Relaxed point defects in CaZrV2O8 (I-4m2)

Each is one defect in a periodic cell, named by the atoms that it adds and removes. Nearby atoms may have rearranged, and its site needn't be the most stable one. Unless it was free, the lattice is the bulk crystal's, which may come from another functional.

V in place of one Ca atom (Ca5O48V13Zr6, charge +2, atomic moments summing to 0.9 μB), loosely relaxed in r2SCAN:
72
Lattice="7.0099 -7.0099 0 3.505 -3.505 9.2147 -3.505 -10.5149 3.0716" pbc="T T T"
O 5.164 -7.016 0.533
O 2.115 -3.508 1.017
V 3.7 -7.035 1.563
Zr -0.004 -3.584 1.612
O -0.002 -8.436 2.004
O 0.03 -5.686 2.03
O 6.965 -8.562 2.207
O 3.55 -8.312 2.648
O 3.495 -12.936 2.712
O 3.528 -5.806 2.722
V 6.97 -7.075 3.02
Ca 3.38 -10.608 3.079
V 0.011 -7.081 3.053
Ca 3.488 -3.515 3.066
O 0.951 -10.546 3.397
O 5.697 -10.645 3.492
O 1.231 -3.62 3.465
O -1.754 -10.548 3.598
O 5.618 -14.094 4.038
O 1.38 -14.067 4.059
O 1.389 -7.074 4.089
O 5.602 -7.005 4.062
Zr 3.491 -14.072 4.612
V 6.979 -10.568 4.61
V -0.308 -10.545 4.579
Zr 3.492 -7.012 4.646
O 3.447 -16.272 4.923
O 3.44 -11.915 5.128
O 3.451 -9.135 5.106
O 3.486 -4.848 5.164
O -0.128 -9.289 5.716
O -0.125 -11.768 5.757
O 7.027 -11.784 5.823
O 7.023 -9.29 5.763
V 3.459 -10.514 6.129
Ca 0.011 -7.038 6.129
Ca 6.998 -7.017 6.112
O 4.746 -14.07 6.447
O 2.248 -14.083 6.476
O 2.261 -6.902 6.548
O 4.741 -6.925 6.518
O 4.836 -17.496 7.121
O 2.083 -10.492 7.148
O 4.864 -10.498 7.154
O 9.227 -10.461 7.36
V 3.508 -14.021 7.632
Zr -0.037 -10.492 7.628
Zr 6.959 -10.509 7.6
V 3.514 -6.761 7.7
O 7.033 -15.399 8.166
O -0.015 -12.625 8.216
O 7.059 -12.62 8.233
O 7.029 -8.415 8.179
O 3.517 -5.363 8.748
O 3.504 -15.26 8.817
O 3.52 -12.745 8.774
O 3.507 -8.036 8.858
V 0.013 -13.987 9.247
V 7.046 -14.026 9.21
Ca 3.591 -10.433 9.197
V 6.994 -7.022 9.195
O 5.779 -17.522 9.545
O 1.282 -10.525 9.597
O 5.983 -10.512 9.564
O 5.638 -14.057 10.229
O 1.373 -13.969 10.289
O 8.4 -14.044 10.252
Zr 3.557 -14.038 10.637
V 7.023 -17.644 10.7
O 3.457 -16.149 11.247
O 7.013 -19.04 11.792
V 6.9 -20.891 12.171

V in place of one Zr atom (Ca6O48V13Zr5, charge +1), relaxed in r2SCAN:
72
Lattice="7.0099 -7.0099 0 3.505 -3.505 9.2147 -3.505 -10.5149 3.0716" pbc="T T T"
O 2.205 -3.521 1.026
Zr -0.001 -3.472 1.544
V 3.456 -7.016 1.562
O 6.984 -8.294 2.035
O 3.464 -12.479 2.076
O -0.166 -8.349 2.117
O -0.145 -5.614 2.114
O 3.427 -5.762 2.722
O 3.437 -8.24 2.785
O 3.432 -14.995 2.929
Ca 3.501 -10.481 3.034
Ca 3.488 -17.429 3.056
V 0.09 -14.021 3.105
V -0.211 -6.982 3.15
O 1.238 -10.509 3.436
O 1.25 -3.45 3.412
O -1.278 -10.508 3.463
O 5.756 -10.476 3.452
O 1.551 -13.977 4.126
O 1.224 -7.019 4.099
O 5.604 -6.965 4.075
O 5.369 -14.004 4.204
V -0.011 -10.522 4.611
V 7.019 -10.497 4.606
Zr 3.436 -7.051 4.63
V 3.385 -14.154 4.665
O 3.514 -12.255 4.994
O 3.499 -9.354 5.149
O 3.547 -15.954 5.164
O 3.502 -4.942 5.153
O 7.044 -11.78 5.734
O -0.021 -11.795 5.755
O 0.005 -9.289 5.802
O 6.977 -9.279 5.816
V 3.477 -17.451 6.143
V 3.516 -10.785 6.075
Ca 0.04 -14.039 6.174
Ca 0.019 -7.024 6.179
Ca 6.997 -7.023 6.162
V 3.483 -3.539 6.155
O 2.383 -14.105 6.388
O 2.268 -7.083 6.494
O 4.743 -7.099 6.498
O 4.917 -14.045 6.901
O 4.846 -17.511 7.138
O 2.15 -10.727 7.09
O 4.874 -10.716 7.113
O 9.118 -10.488 7.193
Zr 0.009 -10.556 7.657
Zr 7.003 -10.553 7.678
V 3.516 -7.03 7.691
V 3.506 -14.046 7.754
O 7.071 -15.429 8.235
O 0.006 -12.711 8.164
O 7.089 -12.638 8.189
O 7.081 -8.388 8.24
O 3.558 -5.737 8.815
O 3.438 -15.28 8.941
O 3.413 -12.778 8.907
O 3.533 -8.252 8.891
V 7.021 -14.02 9.226
Ca 3.494 -10.522 9.221
O 5.754 -17.648 9.489
O 1.238 -10.618 9.498
O 5.753 -10.519 9.555
O 8.262 -10.498 9.676
O 5.603 -13.886 10.198
O 8.426 -13.905 10.221
O 1.336 -13.991 10.267
V 6.991 -17.487 10.662
Zr 3.49 -13.991 10.774
O 3.548 -16.156 11.313

Zr in place of one Ca atom (Ca15O128V32Zr17, charge +2), loosely relaxed in r2SCAN:
192
Lattice="-14.0198 0 0 0 -14.0198 0 -7.0099 -7.0099 12.2863" pbc="T T T"
Ca -7.005 -14.023 0.026
V -10.528 -10.529 0
V -3.49 -10.529 0
Ca -7.006 -7.013 0
V -10.527 -3.493 0
V -3.491 -3.492 0
Zr -14.016 -0.005 0.001
O -9.346 -14.024 0.367
O -4.666 -14.023 0.366
O -11.77 -7.015 0.364
O -9.266 -7.015 0.363
O -4.747 -7.014 0.364
O -2.243 -7.015 0.364
O -11.949 -14.023 0.462
O -2.065 -14.023 0.46
O -11.919 -10.542 1.012
O -9.142 -10.527 1.012
O -4.874 -10.526 1.014
O -2.098 -10.542 1.012
O -11.918 -3.481 1.011
O -9.142 -3.496 1.013
O -4.874 -3.495 1.015
O -2.098 -3.481 1.011
Zr -7.008 -10.511 1.533
V -10.517 -7.016 1.531
V -3.495 -7.016 1.532
Zr -7.007 -3.508 1.534
V -10.584 -14.025 1.553
V -3.428 -14.025 1.553
Zr -14.019 -10.486 1.568
Zr -14.018 -3.536 1.566
O -14.019 -12.699 1.916
O -14.018 -1.321 1.916
O -14.022 -8.397 2.047
O -14.022 -5.622 2.042
O -7.01 -12.639 2.055
O -7.012 -8.39 2.057
O -7.012 -5.624 2.054
O -7.009 -1.375 2.06
O -10.518 -15.273 2.7
O -3.496 -15.273 2.7
O -10.518 -12.774 2.7
O -3.494 -12.775 2.7
O -10.518 -8.266 2.701
O -3.496 -8.266 2.701
O -10.518 -5.763 2.699
O -3.496 -5.763 2.7
V -14.019 -14.02 3.042
V -7.012 -14.015 3.079
Ca -10.509 -10.512 3.072
Ca -3.503 -10.512 3.072
V -14.025 -7.007 3.069
V -7.015 -7.005 3.072
Ca -10.509 -3.516 3.071
Ca -3.502 -3.516 3.072
O -15.262 -10.547 3.431
O -12.77 -10.546 3.428
O -8.257 -10.515 3.438
O -5.754 -10.515 3.436
O -15.261 -3.479 3.43
O -12.77 -3.48 3.428
O -8.256 -3.511 3.44
O -5.754 -3.512 3.437
O -15.391 -14.021 4.049
O -12.647 -14.02 4.049
O -8.399 -14.017 4.095
O -5.622 -14.016 4.093
O -15.399 -7.007 4.086
O -12.646 -7.008 4.082
O -8.397 -7.007 4.093
O -5.629 -7.007 4.089
Zr -10.495 -14.018 4.637
Zr -3.523 -14.019 4.636
V -14.015 -10.525 4.613
V -7.005 -10.513 4.603
Zr -10.51 -7.008 4.596
Zr -3.513 -7.008 4.596
V -14.014 -3.503 4.612
V -7.004 -3.518 4.605
O -10.517 -16.138 5.122
O -3.509 -16.138 5.122
O -10.517 -11.895 5.126
O -3.508 -11.896 5.126
O -10.519 -9.126 5.126
O -3.508 -9.127 5.126
O -10.519 -4.887 5.129
O -3.507 -4.887 5.13
O -14.016 -16.269 5.768
O -7.006 -16.276 5.766
O -14.017 -11.777 5.769
O -7.007 -11.772 5.766
O -14.017 -9.269 5.77
O -7.007 -9.269 5.788
O -14.017 -4.756 5.771
O -7.006 -4.759 5.792
V -10.519 -17.52 6.143
V -3.51 -17.52 6.143
Ca -14.016 -14.022 6.144
Ca -7.006 -14.024 6.143
V -10.52 -10.509 6.143
V -3.509 -10.51 6.143
Ca -14.017 -7.012 6.143
Ca -7.007 -7.014 6.143
O -16.272 -14.022 6.495
O -11.761 -14.021 6.499
O -9.258 -14.022 6.52
O -4.754 -14.023 6.522
O -16.273 -7.012 6.515
O -11.761 -7.011 6.518
O -9.253 -7.012 6.517
O -4.761 -7.013 6.519
O -16.142 -17.522 7.157
O -11.902 -17.522 7.161
O -9.133 -17.522 7.16
O -4.891 -17.521 7.165
O -16.142 -10.511 7.157
O -11.903 -10.51 7.161
O -9.134 -10.512 7.16
O -4.891 -10.513 7.165
Zr -7.011 -10.535 7.65
Zr -14.021 -17.516 7.691
Zr -7.01 -17.507 7.651
V -17.512 -14.026 7.682
V -10.517 -14.025 7.683
Zr -14.021 -10.519 7.691
V -17.526 -7.016 7.674
V -10.504 -7.014 7.674
O -14.023 -15.4 8.197
O -7.014 -15.407 8.194
O -14.023 -12.632 8.194
O -7.013 -12.63 8.191
O -14.022 -8.383 8.205
O -7.009 -8.384 8.238
O -14.022 -5.63 8.201
O -7.008 -5.64 8.239
O -17.518 -15.276 8.849
O -17.518 -12.774 8.848
O -10.514 -12.772 8.849
O -10.514 -15.275 8.85
O -17.547 -8.26 8.858
O -10.482 -8.259 8.858
O -17.549 -5.769 8.857
O -10.481 -5.768 8.857
Ca -17.513 -17.528 9.215
Ca -10.518 -17.527 9.215
V -14.024 -14.015 9.215
V -7.015 -14.017 9.208
Ca -17.514 -10.521 9.215
Ca -10.518 -10.52 9.215
V -14.022 -7.004 9.218
V -7.009 -7.012 9.246
O -15.267 -17.533 9.587
O -12.763 -17.533 9.585
O -8.255 -17.537 9.587
O -5.756 -17.534 9.587
O -15.267 -10.51 9.588
O -12.764 -10.51 9.586
O -8.255 -10.511 9.587
O -5.756 -10.512 9.587
O -19.654 -14.019 10.227
O -15.405 -14.017 10.233
O -12.639 -14.018 10.229
O -8.39 -14.019 10.232
O -15.407 -7.008 10.245
O -12.632 -7.008 10.239
O -19.707 -7.015 10.372
O -8.329 -7.013 10.372
V -7.004 -17.603 10.734
V -7.005 -10.447 10.734
Zr -17.492 -7.012 10.72
Zr -10.543 -7.01 10.719
V -14.013 -17.535 10.755
Zr -17.522 -14.022 10.753
Zr -10.519 -14.021 10.753
V -14.013 -10.513 10.755
O -17.549 -18.932 11.275
O -10.487 -18.931 11.275
O -17.534 -16.156 11.272
O -10.503 -16.155 11.273
O -17.533 -11.887 11.274
O -10.504 -11.887 11.274
O -17.549 -9.111 11.275
O -10.488 -9.11 11.275
O -7.005 -18.967 11.826
O -7.006 -9.084 11.829
O -14.014 -18.787 11.922
O -7.006 -16.365 11.921
O -14.014 -16.283 11.922
O -14.014 -11.764 11.923
O -7.005 -11.685 11.919
O -14.014 -9.259 11.923
Ca -7.007 -14.026 12.261

Ca in place of one Zr atom (Ca17O128V32Zr15, charge -2), loosely relaxed in r2SCAN:
192
Lattice="-14.0198 0 0 0 -14.0198 0 -7.0099 -7.0099 12.2863" pbc="T T T"
Ca -14.014 -14.012 0.007
Ca -14.013 -7.023 0.01
Ca -7.003 -7.018 0.008
Ca -7.004 -0.003 0.007
O -11.758 -14.026 0.361
O -9.252 -14.026 0.38
O -4.756 -14.026 0.382
O -2.25 -14.028 0.359
O -11.756 -7.015 0.361
O -9.251 -7.016 0.381
O -4.755 -7.018 0.383
O -2.249 -7.016 0.359
O -11.731 -10.519 1.008
O -9.054 -10.519 1.017
O -4.952 -10.52 1.016
O -2.275 -10.523 1.003
O -11.897 -3.505 1.016
O -9.129 -3.504 1.015
O -4.894 -3.505 1.018
O -2.125 -3.507 1.011
V -10.511 -14.024 1.535
V -3.494 -14.026 1.535
Ca -14.014 -10.518 1.536
Zr -7.003 -10.516 1.546
V -10.509 -7.021 1.536
V -3.493 -7.022 1.535
Zr -14.02 -3.509 1.526
Zr -7.01 -3.505 1.536
O -14.018 -12.801 2.064
O -7.01 -12.638 2.056
O -7.009 -8.39 2.061
O -14.012 -8.237 2.068
O -14.016 -5.56 2.056
O -7.011 -5.621 2.053
O -14.016 -1.459 2.054
O -7.011 -1.387 2.057
O -10.509 -15.283 2.69
O -3.499 -15.285 2.69
O -10.508 -12.777 2.711
O -3.5 -12.779 2.711
O -10.506 -8.265 2.712
O -3.499 -8.266 2.712
O -10.508 -5.759 2.689
O -3.497 -5.76 2.688
V -14.015 -14.106 3.094
V -7.012 -14.02 3.074
Ca -10.521 -10.521 3.064
Ca -3.491 -10.522 3.061
V -7.011 -7.003 3.074
V -14.014 -6.932 3.098
Ca -10.513 -3.511 3.064
Ca -3.498 -3.512 3.063
O -8.261 -3.509 3.436
O -5.75 -3.509 3.434
O -8.262 -10.519 3.464
O -5.747 -10.519 3.462
O -15.276 -3.511 3.46
O -12.754 -3.51 3.459
O -15.335 -10.517 3.647
O -12.7 -10.515 3.656
O -15.415 -14.058 4.116
O -12.617 -14.056 4.117
O -8.393 -14.022 4.089
O -5.627 -14.022 4.085
O -15.415 -6.979 4.117
O -12.615 -6.977 4.12
O -8.392 -7.003 4.089
O -5.626 -7.003 4.084
Zr -10.528 -14.017 4.608
Zr -3.487 -14.017 4.606
V -7.004 -10.52 4.618
Zr -10.526 -7.014 4.608
Zr -3.486 -7.015 4.606
V -14.014 -3.51 4.611
V -7.004 -3.51 4.599
V -14.021 -10.514 4.69
O -10.525 -16.138 5.111
O -3.495 -16.138 5.109
O -10.494 -11.907 5.145
O -3.531 -11.907 5.144
O -10.492 -9.12 5.142
O -3.532 -9.121 5.141
O -10.525 -4.89 5.114
O -3.495 -4.891 5.111
O -14.016 -16.276 5.778
O -7.005 -16.272 5.755
O -7.007 -11.773 5.782
O -7.008 -9.263 5.78
O -14.015 -4.762 5.78
O -7.005 -4.764 5.756
O -14.02 -11.773 5.886
O -14.023 -9.258 5.89
Ca -7.005 -14.021 6.142
V -10.515 -10.511 6.147
V -3.516 -10.512 6.147
Ca -7.005 -7.014 6.142
V -17.508 -3.503 6.122
V -10.531 -3.502 6.126
Ca -14.015 -14.016 6.159
Ca -14.014 -7.017 6.161
O -16.266 -14.021 6.525
O -11.764 -14.021 6.529
O -9.256 -14.026 6.509
O -4.754 -14.026 6.51
O -16.265 -7.016 6.524
O -11.764 -7.016 6.529
O -9.255 -7.011 6.508
O -4.754 -7.01 6.509
O -9.139 -17.522 7.111
O -4.877 -17.523 7.113
O -16.134 -17.524 7.154
O -11.905 -17.523 7.158
O -16.17 -10.514 7.183
O -11.878 -10.512 7.186
O -9.129 -10.513 7.162
O -4.898 -10.512 7.165
Zr -14.019 -17.525 7.679
Zr -7.008 -17.522 7.681
V -17.525 -14.019 7.679
V -10.502 -14.02 7.68
Zr -14.022 -10.516 7.676
Zr -7.012 -10.513 7.679
V -17.525 -7.022 7.677
V -10.501 -7.023 7.679
O -14.021 -15.41 8.203
O -7.01 -15.374 8.174
O -14.021 -12.647 8.245
O -7.013 -12.626 8.193
O -14.022 -8.385 8.246
O -7.012 -8.396 8.195
O -14.021 -5.619 8.2
O -7.012 -5.647 8.172
O -17.522 -15.279 8.832
O -10.507 -15.28 8.833
O -17.518 -12.771 8.849
O -10.513 -12.771 8.849
O -17.517 -8.269 8.847
O -10.512 -8.271 8.849
O -17.522 -5.761 8.829
O -10.507 -5.761 8.829
Ca -17.527 -17.53 9.199
Ca -10.506 -17.53 9.197
V -14.021 -14.036 9.235
V -7.012 -14.009 9.21
Ca -17.523 -10.519 9.216
Ca -10.51 -10.52 9.216
V -14.022 -6.993 9.232
V -7.013 -7.01 9.21
O -8.265 -17.522 9.469
O -5.751 -17.523 9.47
O -15.268 -17.529 9.581
O -12.762 -17.529 9.578
O -15.273 -10.519 9.603
O -12.76 -10.519 9.601
O -8.262 -10.517 9.578
O -5.752 -10.517 9.576
O -19.637 -13.993 10.213
O -15.406 -14.03 10.249
O -12.633 -14.031 10.246
O -8.403 -13.993 10.217
O -19.637 -7.032 10.212
O -15.406 -7 10.247
O -12.634 -7.001 10.244
O -8.404 -7.032 10.216
V -14.013 -17.531 10.748
V -7.008 -17.522 10.667
V -7.005 -10.52 10.741
Zr -17.528 -6.997 10.749
Zr -10.51 -6.998 10.749
Zr -17.527 -14.038 10.752
Zr -10.509 -14.039 10.752
V -14.015 -10.521 10.759
O -17.487 -18.928 11.241
O -10.546 -18.93 11.238
O -17.486 -16.129 11.243
O -10.545 -16.13 11.241
O -17.522 -11.897 11.273
O -10.521 -11.898 11.273
O -17.523 -9.132 11.27
O -10.521 -9.133 11.269
O -7.005 -18.843 11.703
O -7.005 -16.208 11.71
O -14.012 -18.792 11.899
O -14.012 -16.27 11.9
O -14.016 -11.776 11.923
O -7.005 -11.776 11.896
O -14.016 -9.265 11.923
O -7.006 -9.262 11.894
V -17.437 -17.529 12.264
V -10.59 -17.531 12.26
V -17.525 -10.512 12.284
V -10.522 -10.514 12.284
